Relaxed structures from a DFT study of MoOCl adsorbed on Si-terminated tetragonal MoSi2(112)

They can include metastable forms and reference structures, such as a clean host or a free molecule. Learned potentials proposed many of the starting structures, and made any amorphous part.

A slab (ClMo25OSi60, net moment 0.4 μB), relaxed in rev-vdW-DF2 with the first 48 atoms held:
87
Lattice="12.8556 0 0 -3.222 9.6417 0 0 0 25" pbc="T T F"
Si 3.178 3.18 6
Si 9.606 3.18 6
Si -0.039 6.394 6
Si 6.389 6.394 6
Si 3.172 9.608 6
Si 9.6 9.608 6
Si 5.609 2.397 6.673
Si 12.036 2.397 6.673
Si 2.392 5.611 6.673
Si 8.82 5.611 6.673
Si -0.825 8.825 6.673
Si 5.603 8.825 6.673
Mo 1.581 1.583 7.321
Mo 8.009 1.583 7.321
Mo 4.793 4.797 7.321
Mo 11.22 4.797 7.321
Mo 1.576 8.011 7.321
Mo 8.004 8.011 7.321
Si 3.982 0.769 7.968
Si 10.41 0.769 7.968
Si 0.765 3.983 7.968
Si 7.193 3.983 7.968
Si 3.977 7.197 7.968
Si 10.404 7.197 7.968
Si 3.196 3.199 8.641
Si 9.624 3.199 8.641
Si -0.02 6.413 8.641
Si 6.407 6.413 8.641
Si 3.191 9.627 8.641
Si 9.619 9.627 8.641
Mo 5.597 2.385 9.289
Mo 12.024 2.385 9.289
Mo 2.38 5.599 9.289
Mo 8.808 5.599 9.289
Mo -0.836 8.813 9.289
Mo 5.591 8.813 9.289
Si 1.57 1.571 9.937
Si 7.997 1.571 9.937
Si 4.781 4.785 9.937
Si 11.209 4.785 9.937
Si 1.564 7.999 9.937
Si 7.992 7.999 9.937
Si 4 0.787 10.609
Si 10.428 0.787 10.609
Si 0.784 4.001 10.609
Si 7.212 4.001 10.609
Si 3.995 7.215 10.609
Si 10.423 7.215 10.609
Mo 3.188 3.187 11.233
Mo 9.626 3.181 11.254
Mo -0.02 6.402 11.273
Mo 6.398 6.404 11.302
Mo 3.185 9.634 11.281
Mo 9.607 9.618 11.259
Si 12.032 2.411 11.845
Si 8.83 5.6 11.849
Si -0.828 8.83 11.843
Si 5.59 8.836 11.845
Si 5.605 2.396 11.863
Si 2.395 5.61 11.86
Si 4.81 4.777 12.555
Si 1.587 1.559 12.709
Si 1.591 7.982 12.735
Si 8.021 8.008 12.692
Si 8.009 1.579 12.765
Si 11.223 4.778 12.768
Mo 4.012 0.793 13.159
Mo 10.451 0.807 13.174
Mo 0.815 4.018 13.181
Mo 7.233 3.999 13.164
Mo -2.418 7.235 13.166
Mo 4.01 7.222 13.175
Si 3.224 3.145 13.805
Si 9.633 3.169 13.859
Si -0.01 6.355 13.872
Si 3.194 9.553 13.877
Si 9.637 9.562 13.858
Si 6.364 6.321 14.004
Si -0.566 2.289 14.311
Si 8.926 5.599 14.311
Si -0.601 8.733 14.311
Si 5.782 8.758 14.284
Si 5.818 2.254 14.478
Si 2.579 5.508 14.463
Mo 4.86 4.627 15.027
O 5.436 2.927 15.95
Cl 2.945 5.438 16.691

A slab (ClMo25OSi60), relaxed in rev-vdW-DF2 with the first 48 atoms held:
87
Lattice="12.8556 0 0 -3.222 9.6417 0 0 0 25" pbc="T T F"
Si 3.178 3.18 6
Si 9.606 3.18 6
Si -0.039 6.394 6
Si 6.389 6.394 6
Si 3.172 9.608 6
Si 9.6 9.608 6
Si 5.609 2.397 6.673
Si 12.036 2.397 6.673
Si 2.392 5.611 6.673
Si 8.82 5.611 6.673
Si -0.825 8.825 6.673
Si 5.603 8.825 6.673
Mo 1.581 1.583 7.321
Mo 8.009 1.583 7.321
Mo 4.793 4.797 7.321
Mo 11.22 4.797 7.321
Mo 1.576 8.011 7.321
Mo 8.004 8.011 7.321
Si 3.982 0.769 7.968
Si 10.41 0.769 7.968
Si 0.765 3.983 7.968
Si 7.193 3.983 7.968
Si 3.977 7.197 7.968
Si 10.404 7.197 7.968
Si 3.196 3.199 8.641
Si 9.624 3.199 8.641
Si -0.02 6.413 8.641
Si 6.407 6.413 8.641
Si 3.191 9.627 8.641
Si 9.619 9.627 8.641
Mo 5.597 2.385 9.289
Mo 12.024 2.385 9.289
Mo 2.38 5.599 9.289
Mo 8.808 5.599 9.289
Mo -0.836 8.813 9.289
Mo 5.591 8.813 9.289
Si 1.57 1.571 9.937
Si 7.997 1.571 9.937
Si 4.781 4.785 9.937
Si 11.209 4.785 9.937
Si 1.564 7.999 9.937
Si 7.992 7.999 9.937
Si 4 0.787 10.609
Si 10.428 0.787 10.609
Si 0.784 4.001 10.609
Si 7.212 4.001 10.609
Si 3.995 7.215 10.609
Si 10.423 7.215 10.609
Mo 9.608 9.616 11.24
Mo 3.184 3.189 11.308
Mo 9.623 3.199 11.293
Mo -0.038 6.419 11.273
Mo 6.395 6.402 11.262
Mo 3.192 9.617 11.26
Si 5.616 2.382 11.843
Si 8.832 5.606 11.846
Si 5.604 8.821 11.845
Si 12.044 2.381 11.856
Si 2.379 5.617 11.851
Si -0.824 8.831 11.86
Si 1.557 1.582 12.592
Si 7.987 1.584 12.737
Si 4.792 4.819 12.677
Si 1.564 8.025 12.737
Si 7.973 8.017 12.691
Si 11.22 4.816 12.756
Mo 4.011 0.803 13.147
Mo 10.445 0.792 13.157
Mo 0.791 4.002 13.162
Mo 7.223 4.03 13.179
Mo 4.008 7.24 13.173
Mo -2.415 7.252 13.182
Si 9.556 9.616 13.847
Si 6.35 0.006 13.873
Si 9.537 3.216 13.886
Si -0.019 6.426 13.868
Si 6.33 6.433 13.864
Si 3.118 3.164 14.005
Si 5.538 2.583 14.296
Si 2.409 5.685 14.319
Si 8.684 5.904 14.308
Si 5.528 9.038 14.319
Si 11.845 2.657 14.4
Si -0.877 8.976 14.364
Mo 1.524 1.628 15.183
O -0.229 2.247 15.815
Cl 2.912 1.537 17.025

A slab (ClMo25OSi60), relaxed in rev-vdW-DF2 with the first 48 atoms held:
87
Lattice="12.8556 0 0 -3.222 9.6417 0 0 0 25" pbc="T T F"
Si 3.178 3.18 6
Si 9.606 3.18 6
Si -0.039 6.394 6
Si 6.389 6.394 6
Si 3.172 9.608 6
Si 9.6 9.608 6
Si 5.609 2.397 6.673
Si 12.036 2.397 6.673
Si 2.392 5.611 6.673
Si 8.82 5.611 6.673
Si -0.825 8.825 6.673
Si 5.603 8.825 6.673
Mo 1.581 1.583 7.321
Mo 8.009 1.583 7.321
Mo 4.793 4.797 7.321
Mo 11.22 4.797 7.321
Mo 1.576 8.011 7.321
Mo 8.004 8.011 7.321
Si 3.982 0.769 7.968
Si 10.41 0.769 7.968
Si 0.765 3.983 7.968
Si 7.193 3.983 7.968
Si 3.977 7.197 7.968
Si 10.404 7.197 7.968
Si 3.196 3.199 8.641
Si 9.624 3.199 8.641
Si -0.02 6.413 8.641
Si 6.407 6.413 8.641
Si 3.191 9.627 8.641
Si 9.619 9.627 8.641
Mo 5.597 2.385 9.289
Mo 12.024 2.385 9.289
Mo 2.38 5.599 9.289
Mo 8.808 5.599 9.289
Mo -0.836 8.813 9.289
Mo 5.591 8.813 9.289
Si 1.57 1.571 9.937
Si 7.997 1.571 9.937
Si 4.781 4.785 9.937
Si 11.209 4.785 9.937
Si 1.564 7.999 9.937
Si 7.992 7.999 9.937
Si 4 0.787 10.609
Si 10.428 0.787 10.609
Si 0.784 4.001 10.609
Si 7.212 4.001 10.609
Si 3.995 7.215 10.609
Si 10.423 7.215 10.609
Mo 6.398 6.4 11.242
Mo 3.184 3.188 11.261
Mo 9.617 3.211 11.287
Mo -0.019 6.394 11.256
Mo 3.192 9.614 11.28
Mo 9.609 9.616 11.305
Si 5.605 2.398 11.844
Si 12.022 2.408 11.842
Si 2.386 5.624 11.843
Si 8.805 5.619 11.857
Si -0.819 8.811 11.852
Si 5.612 8.82 11.86
Si 8.006 7.986 12.592
Si 1.608 1.581 12.678
Si 8.024 1.565 12.712
Si 4.796 4.766 12.696
Si 11.234 4.794 12.743
Si 1.581 7.992 12.769
Mo 4.017 0.804 13.173
Mo 10.444 0.794 13.151
Mo 0.809 4.024 13.176
Mo 7.224 4.011 13.16
Mo 4.041 7.226 13.18
Mo 10.428 7.222 13.162
Si 3.214 3.128 13.865
Si 9.643 3.1 13.892
Si 6.403 6.339 13.85
Si -0.01 6.387 13.862
Si 3.212 9.586 13.873
Si 9.587 9.538 13.999
Si -0.589 2.293 14.285
Si 5.824 2.32 14.317
Si 2.656 5.488 14.308
Si -0.72 8.807 14.322
Si 9.097 5.41 14.401
Si 5.777 8.752 14.366
Mo 8.062 7.942 15.186
O 8.689 6.194 15.815
Cl 7.987 9.343 17.019

A slab (ClMo25OSi60), relaxed in rev-vdW-DF2 with the first 48 atoms held:
87
Lattice="12.8556 0 0 -3.222 9.6417 0 0 0 25" pbc="T T F"
Si 3.178 3.18 6
Si 9.606 3.18 6
Si -0.039 6.394 6
Si 6.389 6.394 6
Si 3.172 9.608 6
Si 9.6 9.608 6
Si 5.609 2.397 6.673
Si 12.036 2.397 6.673
Si 2.392 5.611 6.673
Si 8.82 5.611 6.673
Si -0.825 8.825 6.673
Si 5.603 8.825 6.673
Mo 1.581 1.583 7.321
Mo 8.009 1.583 7.321
Mo 4.793 4.797 7.321
Mo 11.22 4.797 7.321
Mo 1.576 8.011 7.321
Mo 8.004 8.011 7.321
Si 3.982 0.769 7.968
Si 10.41 0.769 7.968
Si 0.765 3.983 7.968
Si 7.193 3.983 7.968
Si 3.977 7.197 7.968
Si 10.404 7.197 7.968
Si 3.196 3.199 8.641
Si 9.624 3.199 8.641
Si -0.02 6.413 8.641
Si 6.407 6.413 8.641
Si 3.191 9.627 8.641
Si 9.619 9.627 8.641
Mo 5.597 2.385 9.289
Mo 12.024 2.385 9.289
Mo 2.38 5.599 9.289
Mo 8.808 5.599 9.289
Mo -0.836 8.813 9.289
Mo 5.591 8.813 9.289
Si 1.57 1.571 9.937
Si 7.997 1.571 9.937
Si 4.781 4.785 9.937
Si 11.209 4.785 9.937
Si 1.564 7.999 9.937
Si 7.992 7.999 9.937
Si 4 0.787 10.609
Si 10.428 0.787 10.609
Si 0.784 4.001 10.609
Si 7.212 4.001 10.609
Si 3.995 7.215 10.609
Si 10.423 7.215 10.609
Mo -0.029 6.401 11.242
Mo 3.189 3.211 11.287
Mo 9.612 3.188 11.261
Mo 6.409 6.394 11.256
Mo 3.181 9.616 11.305
Mo 9.619 9.614 11.28
Si 5.594 2.408 11.842
Si 12.032 2.398 11.844
Si 8.814 5.625 11.843
Si 2.377 5.619 11.857
Si -0.816 8.82 11.86
Si 5.609 8.811 11.852
Si 1.578 7.986 12.592
Si 1.597 1.565 12.712
Si 8.034 1.582 12.678
Si 4.806 4.795 12.743
Si 11.224 4.766 12.697
Si 8.008 7.992 12.77
Mo 4.016 0.794 13.151
Mo 10.444 0.804 13.173
Mo 0.796 4.011 13.16
Mo 7.236 4.024 13.176
Mo -2.387 7.226 13.181
Mo 4 7.222 13.162
Si 3.216 3.101 13.891
Si 9.642 3.127 13.865
Si -0.025 6.339 13.85
Si 6.417 6.387 13.863
Si 9.639 9.586 13.872
Si 3.16 9.539 13.999
Si -0.603 2.318 14.317
Si 5.836 2.296 14.286
Si 9.085 5.487 14.307
Si 5.706 8.809 14.321
Si 2.669 5.411 14.401
Si -0.65 8.752 14.366
Mo 1.634 7.942 15.185
O 2.259 6.193 15.816
Cl 1.555 9.342 17.019

A slab (ClMo25OSi60), relaxed in rev-vdW-DF2 with the first 48 atoms held:
87
Lattice="12.8556 0 0 -3.222 9.6417 0 0 0 25" pbc="T T F"
Si 3.178 3.18 6
Si 9.606 3.18 6
Si -0.039 6.394 6
Si 6.389 6.394 6
Si 3.172 9.608 6
Si 9.6 9.608 6
Si 5.609 2.397 6.673
Si 12.036 2.397 6.673
Si 2.392 5.611 6.673
Si 8.82 5.611 6.673
Si -0.825 8.825 6.673
Si 5.603 8.825 6.673
Mo 1.581 1.583 7.321
Mo 8.009 1.583 7.321
Mo 4.793 4.797 7.321
Mo 11.22 4.797 7.321
Mo 1.576 8.011 7.321
Mo 8.004 8.011 7.321
Si 3.982 0.769 7.968
Si 10.41 0.769 7.968
Si 0.765 3.983 7.968
Si 7.193 3.983 7.968
Si 3.977 7.197 7.968
Si 10.404 7.197 7.968
Si 3.196 3.199 8.641
Si 9.624 3.199 8.641
Si -0.02 6.413 8.641
Si 6.407 6.413 8.641
Si 3.191 9.627 8.641
Si 9.619 9.627 8.641
Mo 5.597 2.385 9.289
Mo 12.024 2.385 9.289
Mo 2.38 5.599 9.289
Mo 8.808 5.599 9.289
Mo -0.836 8.813 9.289
Mo 5.591 8.813 9.289
Si 1.57 1.571 9.937
Si 7.997 1.571 9.937
Si 4.781 4.785 9.937
Si 11.209 4.785 9.937
Si 1.564 7.999 9.937
Si 7.992 7.999 9.937
Si 4 0.787 10.609
Si 10.428 0.787 10.609
Si 0.784 4.001 10.609
Si 7.212 4.001 10.609
Si 3.995 7.215 10.609
Si 10.423 7.215 10.609
Mo 9.616 9.616 11.249
Mo 3.19 3.191 11.29
Mo 9.618 3.182 11.276
Mo -0.027 6.415 11.271
Mo 6.399 6.401 11.266
Mo 3.18 9.62 11.279
Si 5.566 2.417 11.898
Si 12.035 2.397 11.871
Si 2.396 5.621 11.884
Si 8.82 5.608 11.851
Si -0.822 8.817 11.874
Si 5.601 8.83 11.858
Si 1.569 1.586 12.54
Si 8.073 1.55 12.653
Si 4.843 4.824 12.722
Si 11.23 4.774 12.72
Si 1.556 8.024 12.661
Si 8.01 7.973 12.707
Mo 0.78 3.992 13.149
Mo 3.976 0.806 13.233
Mo 10.485 0.801 13.191
Mo 7.254 4.031 13.167
Mo -2.406 7.216 13.158
Mo 4.021 7.265 13.167
Si 9.637 9.537 13.822
Si 9.668 3.151 13.879
Si 3.133 3.588 13.885
Si 6.437 6.348 13.885
Si -0.023 6.37 13.869
Si 3.14 9.476 13.907
Si 6.26 2.111 14.327
Si 9.061 5.511 14.336
Si 5.897 8.686 14.33
Si -0.566 2.285 14.41
Si 2.339 5.839 14.435
Si -0.828 8.778 14.445
O 3.517 2.244 14.84
Mo 1.677 1.391 15.15
Cl 0.939 0.89 17.267
